Relaxed crystal structures

Zr3AlC2 (P63/mmc), relaxed in PBE:
{"group": "P6_3/mmc", "cell": {"a": 3.337, "c": 19.942}, "sites": [["Zr", "2a", 0, 0, 0], ["Zr", "4f", "1/3", "2/3", 0.1301], ["Al", "2b", 0, 0, 0.25], ["C", "4f", "1/3", "2/3", 0.5708]]}

Zr6Nb2C7 (Fm-3m), relaxed in r2SCAN:
{"group": "Fm-3m", "cell": {"a": 9.275}, "sites": [["Zr", "24e", 0.2548, 0, 0], ["Nb", "8c", 0.25, 0.25, 0.25], ["C", "4b", 0.5, 0.5, 0.5], ["C", "24d", 0, 0.25, 0.25]]}

Zr4Ta3C3N5 (Cm), relaxed in r2SCAN:
{"group": "Cm", "cell": {"a": 10.608, "b": 3.195, "c": 11.205, "beta": 102.31}, "sites": [["Zr", "2a", 0.75, 0, 0.122], ["Zr", "2a", 0.515, 0, 0.2586], ["Zr", "2a", 0.55, 0, 0.7642], ["Zr", "2a", 0.3118, 0, 0.8938], ["Ta", "2a", 0.2738, 0, 0.3952], ["Ta", "2a", 0.0389, 0, 0.5143], ["Ta", "2a", 0.789, 0, 0.6296], ["C", "2a", 0.6537, 0, 0.4488], ["C", "2a", 0.4127, 0, 0.5703], ["C", "2a", 0.1736, 0, 0.6963], ["N", "2a", 0.3742, 0, 0.0918], ["N", "2a", 0.1435, 0, 0.2091], ["N", "2a", 0.8919, 0, 0.3267], ["N", "2a", 0.9213, 0, 0.8162], ["N", "2a", 0.6895, 0, 0.9349]]}

Zr4Nb3C3N5 (Cm), relaxed in r2SCAN:
{"group": "Cm", "cell": {"a": 10.641, "b": 3.203, "c": 11.213, "beta": 102.25}, "sites": [["Zr", "2a", 0.75, 0, 0.122], ["Zr", "2a", 0.5139, 0, 0.2562], ["Zr", "2a", 0.5485, 0, 0.765], ["Zr", "2a", 0.3102, 0, 0.8931], ["Nb", "2a", 0.2739, 0, 0.3951], ["Nb", "2a", 0.0383, 0, 0.5134], ["Nb", "2a", 0.7878, 0, 0.6278], ["C", "2a", 0.6529, 0, 0.4473], ["C", "2a", 0.4122, 0, 0.5704], ["C", "2a", 0.1714, 0, 0.6962], ["N", "2a", 0.3722, 0, 0.0908], ["N", "2a", 0.14, 0, 0.2058], ["N", "2a", 0.8927, 0, 0.3227], ["N", "2a", 0.9219, 0, 0.8175], ["N", "2a", 0.6895, 0, 0.934]]}

MgZr4C3N2 (P3m1), relaxed in r2SCAN:
{"group": "P3m1", "cell": {"a": 3.319, "c": 13.618}, "sites": [["Zr", "1c", "2/3", "1/3", 0.0785], ["Zr", "1a", 0, 0, 0.2814], ["Zr", "1b", "1/3", "2/3", 0.4818], ["Zr", "1c", "2/3", "1/3", 0.682], ["Mg", "1a", 0, 0, 0.8598], ["C", "1b", "1/3", "2/3", 0.1886], ["C", "1c", "2/3", "1/3", 0.3878], ["C", "1a", 0, 0, 0.5887], ["N", "1a", 0, 0, 0.0066], ["N", "1b", "1/3", "2/3", 0.781]]}

MgZr4C2N3 (P3m1), relaxed in r2SCAN:
{"group": "P3m1", "cell": {"a": 3.295, "c": 13.553}, "sites": [["Zr", "1c", "2/3", "1/3", 0.0726], ["Zr", "1a", 0, 0, 0.2795], ["Zr", "1b", "1/3", "2/3", 0.4757], ["Zr", "1c", "2/3", "1/3", 0.6733], ["Mg", "1a", 0, 0, 0.8512], ["N", "1b", "1/3", "2/3", 0.1752], ["C", "1c", "2/3", "1/3", 0.3728], ["C", "1a", 0, 0, 0.5793], ["N", "1a", 0, 0, 0.001], ["N", "1b", "1/3", "2/3", 0.7755]]}

Mg2Zr5C4N2 (R-3m), relaxed in r2SCAN:
{"group": "R-3m", "cell": {"a": 3.294, "c": 56.049}, "sites": [["Zr", "3a", 0, 0, 0], ["Zr", "6c", 0, 0, 0.715], ["Zr", "6c", 0, 0, 0.4301], ["Mg", "6c", 0, 0, 0.1408], ["C", "6c", 0, 0, 0.3579], ["C", "6c", 0, 0, 0.0737], ["N", "6c", 0, 0, 0.7873]]}

Mg2Zr5C4N2 (P-3m1), relaxed in r2SCAN:
{"group": "P-3m1", "cell": {"a": 3.296, "c": 18.886}, "sites": [["Zr", "1a", 0, 0, 0], ["Zr", "2d", "2/3", "1/3", 0.1431], ["Zr", "2d", "1/3", "2/3", 0.2868], ["Mg", "2c", 0, 0, 0.4165], ["C", "2d", "1/3", "2/3", 0.0728], ["C", "2c", 0, 0, 0.2189], ["N", "2d", "2/3", "1/3", 0.3585]]}

Zr5Al2C6 (P-3m1), relaxed in PBE:
{"group": "P-3m1", "cell": {"a": 3.312, "c": 18.107}, "sites": [["Zr", "1a", 0, 0, 0], ["Zr", "2d", "2/3", "1/3", 0.15], ["Zr", "2d", "1/3", "2/3", 0.2999], ["Al", "2c", 0, 0, 0.4274], ["C", "2d", "1/3", "2/3", 0.0754], ["C", "2c", 0, 0, 0.2264], ["C", "2d", "2/3", "1/3", 0.3794]]}

Mg2Zr5C3N3 (R3m), relaxed in r2SCAN:
{"group": "R3m", "cell": {"a": 3.276, "c": 55.863}, "sites": [["Zr", "3a", 0, 0, 0], ["Zr", "3a", 0, 0, 0.3825], ["Zr", "3a", 0, 0, 0.6185], ["Zr", "3a", 0, 0, 0.7638], ["Zr", "3a", 0, 0, 0.2367], ["Mg", "3a", 0, 0, 0.1415], ["Mg", "3a", 0, 0, 0.8592], ["C", "3a", 0, 0, 0.3103], ["C", "3a", 0, 0, 0.0729], ["C", "3a", 0, 0, 0.9269], ["N", "3a", 0, 0, 0.6914], ["N", "3a", 0, 0, 0.454], ["N", "3a", 0, 0, 0.5462]]}

Zr4Al3C6 (R3m), relaxed in r2SCAN:
{"group": "R3m", "cell": {"a": 3.345, "c": 49.819}, "sites": [["Zr", "3a", 0, 0, 0.42], ["Zr", "3a", 0, 0, 0.8072], ["Zr", "3a", 0, 0, 0.1939], ["Zr", "3a", 0, 0, 0.5803], ["Al", "3a", 0, 0, 0.0407], ["Al", "3a", 0, 0, 0.9589], ["Al", "3a", 0, 0, 0.329], ["C", "3a", 0, 0, -0.0002], ["C", "3a", 0, 0, 0.7231], ["C", "3a", 0, 0, 0.1122], ["C", "3a", 0, 0, 0.5006], ["C", "3a", 0, 0, 0.8892], ["C", "3a", 0, 0, 0.28]]}

Zr4Al3C6 (R3m), relaxed in PBE:
{"group": "R3m", "cell": {"a": 3.351, "c": 49.872}, "sites": [["Zr", "3a", 0, 0, 0.42], ["Zr", "3a", 0, 0, 0.807], ["Zr", "3a", 0, 0, 0.1936], ["Zr", "3a", 0, 0, 0.5799], ["Al", "3a", 0, 0, 0.0408], ["Al", "3a", 0, 0, 0.9584], ["Al", "3a", 0, 0, 0.3291], ["C", "3a", 0, 0, -0.0004], ["C", "3a", 0, 0, 0.7232], ["C", "3a", 0, 0, 0.1122], ["C", "3a", 0, 0, 0.5003], ["C", "3a", 0, 0, 0.8888], ["C", "3a", 0, 0, 0.2793]]}

Zr4Al3C6 (P-6m2), relaxed in r2SCAN:
{"group": "P-6m2", "cell": {"a": 3.34, "c": 16.777}, "sites": [["Zr", "2i", "2/3", "1/3", 0.2536], ["Zr", "2h", "1/3", "2/3", 0.4123], ["Al", "1c", "1/3", "2/3", 0], ["Al", "2g", 0, 0, 0.1197], ["C", "1a", 0, 0, 0], ["C", "2h", "1/3", "2/3", 0.161], ["C", "2g", 0, 0, 0.3311], ["C", "1f", "2/3", "1/3", 0.5]]}
